Relaxed crystal structures

Cu2Sc2Ge4O13 (P21/m), relaxed in r2SCAN+U:
{"group": "P2_1/m", "cell": {"a": 4.905, "b": 8.723, "c": 12.352, "beta": 95.82}, "sites": [["Cu", "4f", 0.0474, 0.0031, 0.1229], ["Sc", "4f", 0.0474, 0.5604, 0.3722], ["Ge", "2e", 0.3999, 0.25, 0.4856], ["Ge", "2e", 0.5042, 0.25, 0.7683], ["Ge", "2e", 0.6023, 0.25, 0.007], ["Ge", "2e", 0.6679, 0.25, 0.2472], ["O", "2e", 0.2085, 0.25, 0.6773], ["O", "2e", 0.357, 0.25, 0.8939], ["O", "2e", 0.437, 0.25, 0.1269], ["O", "2e", 0.4493, 0.25, 0.3473], ["O", "2e", 0.7115, 0.25, 0.5669], ["O", "4f", 0.1286, 0.585, 0.7495], ["O", "4f", 0.197, 0.5851, 0.9958], ["O", "4f", 0.2103, 0.0819, 0.4962], ["O", "4f", 0.2899, 0.5871, 0.2403]]}

CuBe2CoO4 (P63/mmc), relaxed in r2SCAN+U:
{"group": "P6_3/mmc", "cell": {"a": 2.763, "c": 20.091}, "sites": [["Co", "2a", 0, 0, 0], ["Cu", "2b", 0, 0, 0.25], ["O", "4f", "1/3", "2/3", 0.0502], ["Be", "4f", "1/3", "2/3", 0.1315], ["O", "4e", 0, 0, 0.1559]]}
